Relaxed structures from a DFT study of interstitial H near the interface of monoclinic HfO2(001) on amorphous SiO2

They can include metastable forms and reference structures, such as a clean host or a free molecule. Learned potentials proposed many of the starting structures, and made any amorphous part.

A periodic cell (HHf50O178Si39, charge +1), relaxed in r2SCAN:
268
Lattice="11.4649 0 0 0.1224 11.5557 0 0 0 26.6217" pbc="T T T"
O 0.529 4.092 0.043
O 10.485 1.85 0.09
O 2.882 8.657 0.083
O 7.936 8.861 0.111
O 3.443 11.331 0.093
O 1.181 6.743 0.207
O 6.124 4.176 0.291
O 2.771 2.305 0.507
O 9.645 5.305 0.542
O 0.587 9.319 0.505
O 7.449 0.272 0.606
O 5.47 7.024 0.741
Hf 5.677 11.42 0.661
Hf 3.559 6.795 0.923
Hf 9.994 9.031 0.964
Hf 0.772 2.248 1.207
Hf 7.738 4.514 1.219
Hf 9.12 0.804 1.382
Hf 4.705 3.206 1.37
Hf 2.4 10.109 1.543
Hf 0.131 5.597 1.573
O 3.594 4.92 1.747
Hf 6.82 8.015 1.67
O 1.181 0.325 1.772
O 8.294 2.709 1.792
O 5.84 9.75 1.885
O 10.631 7.372 2.002
O 5.46 1.464 2.353
O 10.124 10.708 2.394
O 0.907 3.786 2.536
O 7.743 6.183 2.458
O 3.282 8.366 2.565
O 10.805 1.766 2.732
O 8.611 8.687 2.722
O 6.286 4.045 2.811
O 1.655 6.288 2.839
O 3.839 10.979 2.793
O 3.536 2.873 3.228
O 10.328 5.135 3.237
O 8.132 0.574 3.27
O 1.24 9.751 3.278
O 5.879 7.6 3.488
Hf 0.207 0.019 3.642
Hf 7.137 2.312 3.659
Hf 2.612 4.638 3.689
Hf 9.495 6.986 3.699
Hf 4.826 9.367 3.741
Hf 3.967 1.075 4.016
Hf 10.853 3.369 4.14
Hf 1.765 7.949 4.124
Hf 8.666 10.322 4.08
Hf 6.315 5.711 4.154
O 1.929 0.813 4.405
O 8.846 3.055 4.499
O 4.315 5.412 4.472
O 6.649 10.047 4.455
O 11.221 7.58 4.57
O 5.859 1.339 5.018
O 10.541 10.564 5.043
O 1.299 3.652 5.1
O 8.218 5.943 5.115
O 3.64 8.27 5.164
O 11.138 1.482 5.333
O 6.595 3.813 5.376
O 2.056 6.094 5.428
O 8.942 8.401 5.38
O 4.371 10.738 5.369
O 3.589 2.065 5.908
O 1.361 8.976 5.944
O 8.273 11.322 5.916
O 10.491 4.396 5.963
O 5.954 6.623 6.043
Hf 1.582 1.757 6.271
Hf 8.479 4.066 6.335
Hf 10.844 8.635 6.342
Hf 6.283 10.978 6.28
Hf 3.924 6.383 6.362
Hf 9.899 0.426 6.696
Hf 5.313 2.796 6.677
Hf 3.098 9.67 6.748
Hf 0.76 5.08 6.781
Hf 7.709 7.347 6.767
O 2.123 11.453 7.029
O 8.961 2.243 7.125
O 4.356 4.573 7.14
O 6.722 9.135 7.108
O 11.294 6.872 7.245
O 6.191 1.089 7.622
O 10.869 10.292 7.643
O 1.649 3.377 7.714
O 8.569 5.668 7.776
O 4 7.963 7.784
O 0.089 1.31 7.944
O 7.011 3.645 7.992
O 4.797 10.527 7.974
O 2.426 5.95 8.064
O 9.324 8.209 8.061
O 8.791 0.073 8.518
O 4.281 2.501 8.526
O 11.143 4.717 8.63
O 2.019 9.322 8.552
O 6.639 7.034 8.675
Hf 7.909 1.886 8.894
Hf 5.677 8.785 8.903
Hf 1.071 11.135 8.866
Hf 3.302 4.254 8.974
Hf 10.219 6.522 9.077
Hf 4.7 0.69 9.189
Hf 0.16 2.905 9.365
Hf 7.099 5.201 9.433
Hf 9.353 9.846 9.367
Hf 2.481 7.568 9.467
O 2.703 0.313 9.616
O 7.308 9.553 9.802
O 9.632 2.434 9.862
O 5.089 4.912 9.875
O 0.526 7.105 9.934
O 6.585 0.851 10.222
O 11.231 10.147 10.184
O 2.03 3.187 10.308
O 8.952 5.372 10.414
O 0.456 0.993 10.547
O 7.323 3.299 10.536
O 4.436 7.87 10.459
O 2.849 5.625 10.673
O 5.053 10.42 10.683
O 9.68 7.89 10.761
O 4.332 1.575 11.057
O 2.074 8.787 11.187
O 8.97 10.937 11.166
H 4.611 11.143 11.218
O 11.248 3.862 11.257
Hf 2.308 1.191 11.513
Hf 9.214 3.61 11.587
O 6.702 6.107 11.555
Hf 4.72 5.832 11.691
Hf 7.106 10.419 11.701
Hf 6.151 2.163 11.792
Hf 0.087 8.176 11.76
Hf 10.77 11.508 11.838
Hf 1.546 4.557 12.049
Hf 3.787 9.291 12.016
O 3.113 11.107 12.266
Hf 8.419 6.973 12.418
O 7.57 8.728 12.443
O 5.007 3.818 12.494
O 1.463 6.799 12.623
O 11.022 9.797 12.702
O 9.663 1.63 12.807
O 2.542 2.837 12.84
O 7.229 0.647 12.895
O 7.621 3.043 13.04
O 0.764 0.583 13.118
O 9.35 4.901 13.108
O 4.005 7.579 13.097
O 10.494 7.018 13.212
O 5.487 10.445 13.154
O 3.263 5.28 13.331
O 4.791 1.552 13.587
Si 3.99 3.054 13.557
Si 8.274 1.689 13.662
O 0.464 4.701 13.679
Si 2.69 6.764 13.675
Si 10.587 5.521 13.978
Si 5.05 0.019 14.275
O 1.647 9.752 14.253
O 8.092 6.88 14.39
Si 0.868 11.229 14.452
O 10.81 10.997 15.008
O 3.878 3.419 15.08
O 2.279 7.33 15.133
O 3.929 11.011 15.092
O 8.222 1.666 15.282
O 6.147 0.252 15.419
O 8.964 9.109 15.519
O 10.407 5.34 15.574
Si 1.616 8.755 15.563
O 1.527 0.361 15.711
Si 8.249 7.656 15.782
O 11.525 8.637 15.951
Si 10.35 9.774 15.989
Si 6.91 1.391 16.259
Si 2.912 11.097 16.333
O 6.03 2.754 16.435
O 6.789 7.842 16.421
Si 4.618 3.57 16.498
O 4.761 5.162 16.721
O 2.455 9.567 16.699
O 9.084 6.925 16.994
Si 10.284 5.851 17.108
O 10.227 10.355 17.472
O 3.427 0.316 17.581
O 3.569 2.97 17.555
O 0.209 6.544 17.565
O 7.221 0.789 17.722
O 4.595 7.706 17.655
Si 6.104 8.318 17.789
Si 4.238 6.138 17.916
O 6.338 9.908 17.855
O 2.667 5.968 18.152
O 10.026 4.708 18.266
Si 3.098 1.687 18.399
O 1.519 1.71 18.703
Si 7.048 11.077 18.725
Si 1.245 6.358 18.789
Si 10.082 10.587 19.056
O 5.066 5.628 19.206
O 6.685 7.706 19.188
O 10.763 0.372 19.444
O 8.487 10.678 19.373
O 1.379 7.721 19.625
O 3.993 1.714 19.723
Si 10.738 4.388 19.726
O 0.686 5.183 19.746
Si 0.402 1.47 19.859
O 10.782 9.372 19.872
O 5.96 11.363 19.881
O 11.034 2.835 20.004
Si 6.187 6.427 20.045
O 7.439 5.472 20.342
Si 0.755 8.922 20.481
O 1.84 10.138 20.455
Si 4.844 0.77 20.71
O 9.839 4.867 20.986
O 1.205 1.008 21.212
O 5.874 1.698 21.527
O 5.472 6.811 21.459
Si 8.361 5.018 21.589
Si 2.215 11.242 21.598
O 3.823 11.539 21.586
O 5.237 4.184 21.965
O 0.553 8.487 22.035
O 7.768 3.596 22.166
Si 6.266 2.999 22.374
Si 5.038 5.689 22.543
O 8.313 6.185 22.738
O 1.719 10.609 23.031
O 3.542 5.819 23.078
Si 0.747 9.331 23.401
O 5.992 5.819 23.848
O 6.06 2.492 23.91
Si 7.38 6.592 24.016
O 10.775 9.805 23.952
O 10.125 0.701 24.316
O 7.103 8.158 24.271
O 11.245 2.986 24.401
O 1.689 4.72 24.351
Si 3.21 5.186 24.539
O 8.275 10.411 24.489
O 3.525 1.429 24.58
O 1.333 8.396 24.586
O 10.678 5.494 24.756
Si 9.804 10.766 24.79
Si 4.797 2.438 24.891
O 4.112 3.89 24.931
Si 0.32 4.367 25.052
Si 11.088 1.614 25.19
Si 7.268 9.417 25.289
O 8.112 6.018 25.357
O 1.119 1.069 25.668
O 3.458 6.239 25.686
O 5.935 10.205 25.709
Si 9.669 6.213 25.786
Si 2.753 1.097 25.969
O 10.128 7.723 26.007
Si 1.382 8.224 26.184
O 5.204 1.837 26.365
O 9.97 10.776 26.413

A periodic cell (HHf50O178Si39, charge +1), relaxed in r2SCAN:
268
Lattice="11.4649 0 0 0.1224 11.5557 0 0 0 26.6217" pbc="T T T"
O 10.481 1.841 0.102
O 0.529 4.084 0.051
O 2.877 8.646 0.092
O 7.931 8.846 0.119
O 3.439 11.322 0.096
O 1.173 6.735 0.209
O 6.129 4.165 0.307
O 2.772 2.296 0.517
O 9.639 5.295 0.542
O 0.583 9.31 0.511
O 7.443 0.254 0.627
Hf 5.67 11.405 0.677
O 5.46 7.01 0.753
Hf 3.548 6.782 0.934
Hf 9.989 9.019 0.972
Hf 0.77 2.236 1.216
Hf 7.742 4.497 1.236
Hf 9.116 0.792 1.397
Hf 4.707 3.193 1.384
Hf 2.396 10.099 1.549
Hf 0.126 5.586 1.58
Hf 6.816 7.996 1.678
O 1.178 0.314 1.78
O 8.291 2.691 1.81
O 3.595 4.905 1.758
O 5.837 9.73 1.893
O 10.625 7.359 2.009
O 5.46 1.452 2.372
O 10.12 10.695 2.403
O 0.902 3.775 2.545
O 7.74 6.167 2.468
O 3.277 8.353 2.573
O 10.802 1.753 2.74
O 8.605 8.673 2.729
O 6.283 4.028 2.828
O 1.656 6.274 2.839
O 3.841 10.968 2.79
O 3.529 2.854 3.238
O 10.319 5.119 3.241
O 8.132 0.562 3.291
O 1.235 9.736 3.279
O 5.877 7.58 3.502
Hf 0.199 0.003 3.649
Hf 7.128 2.295 3.681
Hf 2.608 4.62 3.696
Hf 9.484 6.97 3.707
Hf 4.822 9.349 3.747
Hf 3.962 1.055 4.028
Hf 10.846 3.355 4.149
Hf 1.762 7.934 4.128
Hf 8.656 10.304 4.092
Hf 6.307 5.689 4.17
O 1.924 0.789 4.416
O 8.84 3.046 4.509
O 4.31 5.39 4.488
O 6.641 10.034 4.46
O 11.216 7.556 4.575
O 5.853 1.311 5.045
O 1.295 3.635 5.107
O 8.208 5.925 5.126
O 10.534 10.547 5.052
O 3.638 8.242 5.171
O 11.132 1.467 5.337
O 6.582 3.777 5.396
O 2.052 6.076 5.433
O 8.933 8.382 5.383
O 4.358 10.718 5.362
O 3.583 2.045 5.92
O 1.353 8.971 5.936
O 8.265 11.293 5.938
O 10.486 4.379 5.975
O 5.947 6.585 6.067
Hf 1.577 1.737 6.278
Hf 8.465 4.055 6.345
Hf 10.838 8.617 6.337
Hf 6.267 10.958 6.293
Hf 3.921 6.354 6.378
Hf 9.89 0.418 6.701
Hf 5.308 2.742 6.718
Hf 3.098 9.647 6.747
Hf 0.759 5.067 6.782
Hf 7.692 7.338 6.788
O 2.125 11.439 7.049
O 8.947 2.231 7.131
O 6.694 9.113 7.106
O 4.349 4.526 7.159
O 11.308 6.861 7.251
O 6.195 1.044 7.67
O 1.639 3.361 7.725
O 10.868 10.275 7.651
O 8.568 5.651 7.788
O 3.995 7.949 7.788
O 0.086 1.296 7.94
O 7.002 3.626 8.005
O 9.337 8.191 8.042
O 4.766 10.517 7.952
O 2.435 5.924 8.063
O 8.825 0.084 8.533
O 2.001 9.291 8.538
O 4.264 2.418 8.569
O 11.145 4.721 8.641
O 6.649 7.023 8.707
Hf 7.891 1.867 8.9
Hf 5.665 8.801 8.938
Hf 1.062 11.104 8.86
Hf 3.309 4.2 8.972
Hf 10.22 6.521 9.076
Hf 4.687 0.584 9.291
Hf 0.122 2.899 9.35
Hf 9.376 9.829 9.347
Hf 7.094 5.194 9.442
Hf 2.482 7.538 9.45
O 2.67 0.254 9.69
O 7.385 9.542 9.715
O 9.614 2.464 9.856
O 5.085 4.863 9.879
O 0.531 7.113 9.942
O 11.256 10.112 10.216
O 6.572 0.818 10.264
O 2.012 3.12 10.318
O 8.953 5.378 10.426
O 4.408 7.724 10.437
O 0.392 0.996 10.518
O 7.316 3.275 10.55
O 5.121 10.197 10.539
O 2.82 5.56 10.656
O 9.684 7.908 10.745
O 4.302 1.556 11.123
O 8.959 10.935 11.14
O 2.123 8.877 11.172
O 11.254 3.843 11.275
Hf 2.205 1.289 11.457
Hf 9.21 3.624 11.599
O 6.7 6.072 11.557
Hf 7.059 10.436 11.6
Hf 4.711 5.825 11.667
Hf 0.103 8.229 11.738
Hf 6.147 2.165 11.813
Hf 10.729 11.497 11.834
Hf 3.895 9.289 11.898
Hf 1.542 4.579 12.067
H 3.957 0.04 12.263
O 7.481 8.717 12.346
O 3.195 11.197 12.346
Hf 8.41 7.005 12.383
O 4.997 3.789 12.528
O 1.487 6.862 12.586
O 10.987 9.812 12.734
O 9.67 1.623 12.817
O 7.23 0.643 12.899
O 2.528 2.848 12.86
O 0.802 0.575 13.046
O 4.05 7.618 13.046
O 7.628 3.042 13.051
O 9.348 4.922 13.115
O 5.478 10.485 13.102
O 10.497 7.048 13.167
O 3.268 5.33 13.308
Si 3.986 3.017 13.58
Si 2.721 6.827 13.632
O 4.782 1.517 13.661
Si 8.277 1.682 13.666
O 0.47 4.772 13.684
Si 10.578 5.575 13.968
O 1.674 9.788 14.223
Si 5.236 11.536 14.323
O 8.125 6.963 14.367
Si 0.925 11.268 14.419
O 10.883 11.064 15.026
O 3.856 3.443 15.085
O 2.315 7.379 15.097
O 4.033 10.897 15.149
O 8.243 1.68 15.29
O 6.229 0.209 15.436
Si 1.618 8.784 15.527
O 8.973 9.197 15.512
O 1.653 0.428 15.614
O 10.406 5.401 15.566
Si 8.27 7.731 15.764
O 11.518 8.648 15.877
Si 10.383 9.822 15.97
Si 6.939 1.392 16.271
Si 2.953 11.099 16.32
O 6.017 2.731 16.411
O 6.805 7.893 16.402
Si 4.618 3.571 16.496
O 4.784 5.159 16.725
O 2.397 9.607 16.698
O 9.104 7.004 16.98
Si 10.291 5.914 17.099
O 10.294 10.376 17.467
O 3.454 0.323 17.569
O 3.576 2.977 17.563
O 0.217 6.602 17.563
O 4.605 7.713 17.629
O 7.233 0.808 17.744
Si 6.11 8.335 17.778
Si 4.244 6.147 17.902
O 6.33 9.926 17.865
O 2.669 5.983 18.123
O 10.028 4.763 18.25
Si 3.112 1.684 18.398
O 1.533 1.688 18.696
Si 7.06 11.082 18.734
Si 1.258 6.39 18.778
Si 10.107 10.594 19.05
O 5.052 5.646 19.208
O 6.683 7.711 19.176
O 8.508 10.665 19.348
O 10.761 0.387 19.464
O 1.419 7.743 19.627
O 4.01 1.708 19.719
Si 10.742 4.418 19.704
O 0.686 5.218 19.733
Si 0.41 1.484 19.855
O 10.805 9.377 19.864
O 5.984 11.364 19.904
O 11.055 2.862 19.961
Si 6.182 6.438 20.042
O 7.432 5.477 20.335
Si 0.778 8.937 20.482
O 1.851 10.162 20.46
Si 4.857 0.773 20.72
O 9.835 4.87 20.969
O 1.211 1.034 21.215
O 5.883 1.707 21.531
O 5.469 6.817 21.459
O 3.707 -0.001 21.599
Si 8.36 5.026 21.58
Si 2.218 11.264 21.607
O 5.235 4.188 21.968
O 0.57 8.5 22.035
O 7.769 3.609 22.168
Si 6.269 3.008 22.383
Si 5.037 5.694 22.545
O 8.315 6.198 22.725
O 1.715 10.628 23.036
O 3.544 5.819 23.088
Si 0.751 9.34 23.404
O 5.997 5.821 23.844
O 6.064 2.493 23.916
Si 7.385 6.596 24.009
O 10.774 9.804 23.952
O 10.121 0.695 24.327
O 7.1 8.158 24.272
O 11.238 2.981 24.411
O 1.695 4.699 24.356
Si 3.212 5.179 24.547
O 8.273 10.405 24.501
O 3.527 1.428 24.589
O 1.336 8.404 24.59
O 10.688 5.492 24.762
Si 9.803 10.759 24.799
Si 4.803 2.434 24.902
O 4.122 3.888 24.94
Si 0.323 4.359 25.06
Si 11.083 1.609 25.201
O 8.119 6.015 25.343
Si 7.265 9.411 25.298
O 1.117 1.067 25.676
O 3.45 6.231 25.695
O 5.932 10.198 25.72
Si 9.67 6.206 25.787
Si 2.753 1.092 25.976
O 10.127 7.717 26.011
Si 1.378 8.217 26.188
O 5.207 1.828 26.376
O 9.968 10.765 26.422

A periodic cell (HHf50O178Si39, charge -1), relaxed in r2SCAN:
268
Lattice="11.4649 0 0 0.1224 11.5557 0 0 0 26.6217" pbc="T T T"
O 0.518 4.082 0.045
O 10.49 1.83 0.096
O 2.872 8.648 0.078
O 7.928 8.838 0.105
O 3.449 11.326 0.082
O 1.166 6.732 0.187
O 6.16 4.173 0.304
O 2.774 2.302 0.507
O 9.626 5.303 0.507
O 0.58 9.31 0.505
O 7.448 0.249 0.623
O 5.447 7.022 0.749
Hf 5.671 11.408 0.706
Hf 3.538 6.785 0.947
Hf 9.988 9.018 0.975
Hf 0.776 2.233 1.22
Hf 7.764 4.489 1.251
Hf 9.12 0.786 1.405
Hf 4.734 3.199 1.395
Hf 2.405 10.101 1.548
Hf 0.128 5.586 1.577
O 3.611 4.901 1.736
Hf 6.819 7.984 1.681
O 1.189 0.314 1.764
O 8.312 2.683 1.805
O 5.859 9.728 1.887
O 10.625 7.354 1.99
O 5.475 1.444 2.362
O 10.131 10.687 2.391
O 0.913 3.776 2.531
O 7.745 6.166 2.461
O 3.292 8.357 2.555
O 10.814 1.746 2.733
O 8.613 8.67 2.719
O 6.297 4.016 2.826
O 1.679 6.277 2.801
O 3.865 10.972 2.764
O 3.555 2.862 3.232
O 10.32 5.115 3.212
O 8.146 0.559 3.285
O 1.252 9.741 3.267
O 5.89 7.583 3.496
Hf 0.214 0.008 3.658
Hf 7.149 2.295 3.702
Hf 2.619 4.625 3.696
Hf 9.494 6.974 3.714
Hf 4.84 9.356 3.752
Hf 3.978 1.057 4.036
Hf 1.777 7.934 4.13
Hf 8.669 10.302 4.107
Hf 10.86 3.357 4.154
Hf 6.321 5.688 4.183
O 1.941 0.796 4.391
O 8.858 3.039 4.503
O 4.324 5.393 4.464
O 6.656 10.037 4.452
O 11.23 7.555 4.555
O 5.873 1.317 5.037
O 10.555 10.556 5.042
O 1.313 3.642 5.077
O 8.227 5.933 5.112
O 3.653 8.253 5.15
O 11.153 1.475 5.332
O 4.377 10.732 5.34
O 6.609 3.782 5.393
O 2.069 6.083 5.398
O 8.955 8.39 5.367
O 3.604 2.037 5.913
O 10.499 4.395 5.941
O 1.367 8.969 5.913
O 8.285 11.297 5.93
O 5.961 6.585 6.054
Hf 1.594 1.737 6.289
Hf 10.856 8.621 6.348
Hf 6.28 10.963 6.31
Hf 8.485 4.057 6.363
Hf 3.929 6.353 6.382
Hf 9.909 0.421 6.725
Hf 5.327 2.747 6.738
Hf 0.778 5.064 6.783
Hf 7.707 7.345 6.8
Hf 3.11 9.655 6.75
O 2.132 11.441 7.021
O 8.978 2.243 7.133
O 4.377 4.531 7.132
O 6.713 9.119 7.084
O 11.336 6.867 7.237
O 10.886 10.273 7.646
O 6.221 1.042 7.665
O 1.653 3.354 7.666
O 8.58 5.649 7.767
O 4.017 7.951 7.754
O 0.107 1.286 7.948
O 4.782 10.528 7.931
O 7.021 3.627 8.007
O 2.45 5.907 8.026
O 9.361 8.189 8.021
O 8.839 0.091 8.521
O 2.025 9.309 8.504
O 4.316 2.446 8.574
O 11.142 4.7 8.591
O 6.677 7.034 8.69
Hf 7.913 1.879 8.929
Hf 1.119 11.129 8.899
Hf 3.327 4.209 8.987
Hf 5.676 8.812 8.951
Hf 10.241 6.514 9.076
Hf 4.701 0.597 9.323
Hf 0.167 2.897 9.368
Hf 9.414 9.832 9.357
Hf 7.09 5.205 9.465
Hf 2.523 7.545 9.462
O 2.707 0.331 9.634
O 7.419 9.545 9.699
O 9.636 2.437 9.878
O 5.098 4.854 9.895
O 0.541 7.037 9.95
O 2.015 3.197 10.216
O 11.303 10.118 10.211
O 6.608 0.861 10.276
O 8.959 5.415 10.413
O 4.451 7.758 10.379
O 5.173 10.254 10.489
O 0.455 1.011 10.563
O 7.35 3.314 10.557
O 2.864 5.644 10.641
O 9.703 7.943 10.707
O 2.125 8.772 11.072
O 9.016 10.95 11.117
O 4.33 1.545 11.172
O 11.236 3.911 11.229
Hf 2.308 1.246 11.611
Hf 9.225 3.631 11.599
O 6.702 6.081 11.561
Hf 7.094 10.475 11.582
Hf 4.698 5.797 11.721
Hf 0.135 8.282 11.703
Hf 6.151 2.208 11.86
Hf 3.888 9.439 11.859
Hf 10.781 11.552 11.851
Hf 1.489 4.738 12.011
O 2.881 11.013 12.181
O 7.532 8.76 12.345
Hf 8.415 7.03 12.354
O 4.893 3.735 12.523
O 1.461 6.968 12.649
O 2.425 3.14 12.67
O 11.047 9.853 12.732
O 9.7 1.675 12.825
O 7.336 0.603 12.883
O 4.04 7.772 13.046
O 5.47 10.509 13.048
O 7.662 3.055 13.059
O 9.331 4.967 13.087
O 0.715 0.706 13.181
O 10.467 7.103 13.155
O 3.291 5.471 13.309
H 3.112 1.359 13.482
Si 3.831 2.736 13.501
Si 2.747 6.954 13.631
O 5.202 1.612 13.724
Si 8.299 1.687 13.666
O 0.449 4.841 13.673
Si 10.557 5.624 13.94
Si 5.197 0.019 14.257
O 1.635 9.884 14.309
O 8.101 6.952 14.352
Si 0.874 11.348 14.501
O 3.716 3.293 15.002
O 2.335 7.458 15.123
O 3.998 11.149 15.057
O 10.824 11.091 15.08
O 8.199 1.685 15.293
O 6.292 0.044 15.443
O 10.363 5.414 15.543
O 9.017 9.149 15.51
Si 1.662 8.861 15.576
Si 8.262 7.714 15.742
O 1.57 0.459 15.755
O 0.118 8.729 16.029
Si 10.38 9.833 16.012
Si 6.887 1.322 16.234
Si 2.985 11.183 16.296
O 5.893 2.617 16.387
Si 4.503 3.489 16.377
O 6.797 7.922 16.368
O 4.689 5.09 16.6
O 2.546 9.656 16.694
O 9.053 6.974 16.99
Si 10.254 5.897 17.074
O 3.486 3.005 17.54
O 10.186 10.391 17.503
O 3.499 0.361 17.578
O 0.181 6.576 17.55
O 4.596 7.643 17.57
O 7.2 0.781 17.735
Si 6.081 8.302 17.744
Si 4.218 6.074 17.805
O 6.276 9.89 17.902
O 2.647 5.973 18.112
O 10.006 4.737 18.23
Si 3.088 1.707 18.39
O 1.508 1.647 18.71
Si 7.008 11.073 18.73
Si 1.234 6.38 18.751
O 5.057 5.553 19.093
O 6.657 7.65 19.13
Si 10.038 10.596 19.081
O 8.441 10.667 19.402
O 10.706 0.384 19.498
O 1.372 7.741 19.602
O 3.974 1.768 19.729
Si 10.722 4.41 19.68
O 0.665 5.213 19.72
Si 0.376 1.47 19.857
O 10.755 9.377 19.886
O 5.922 11.383 19.886
O 11.037 2.858 19.957
Si 6.139 6.367 19.964
O 7.391 5.422 20.299
O 1.81 10.161 20.448
Si 0.74 8.931 20.469
Si 4.814 0.801 20.703
O 9.81 4.868 20.942
O 1.164 1.028 21.229
O 5.395 6.761 21.365
O 5.858 1.698 21.539
Si 8.334 5.022 21.547
O 3.665 0.014 21.576
Si 2.183 11.262 21.595
O 5.209 4.166 21.973
O 0.558 8.484 22.025
O 7.753 3.612 22.165
Si 6.256 2.999 22.384
Si 5.009 5.685 22.51
O 8.291 6.226 22.658
O 1.7 10.615 23.025
O 3.527 5.817 23.082
Si 0.734 9.329 23.394
O 5.99 5.86 23.786
O 6.076 2.49 23.921
O 10.754 9.797 23.927
Si 7.383 6.626 23.96
O 7.094 8.184 24.244
O 10.131 0.69 24.318
O 11.229 2.981 24.408
O 1.706 4.672 24.362
O 8.266 10.419 24.496
O 3.538 1.443 24.587
Si 3.216 5.182 24.551
O 1.323 8.403 24.581
O 10.703 5.5 24.742
Si 9.8 10.757 24.793
Si 4.814 2.442 24.911
O 4.148 3.904 24.928
Si 0.324 4.356 25.059
Si 11.091 1.604 25.198
O 8.134 6.032 25.271
Si 7.258 9.423 25.299
O 1.128 1.063 25.652
O 3.447 6.24 25.691
O 5.928 10.209 25.721
Si 9.672 6.218 25.758
Si 2.76 1.097 25.973
O 10.128 7.727 25.989
Si 1.372 8.218 26.183
O 5.218 1.84 26.38
O 9.972 10.758 26.409
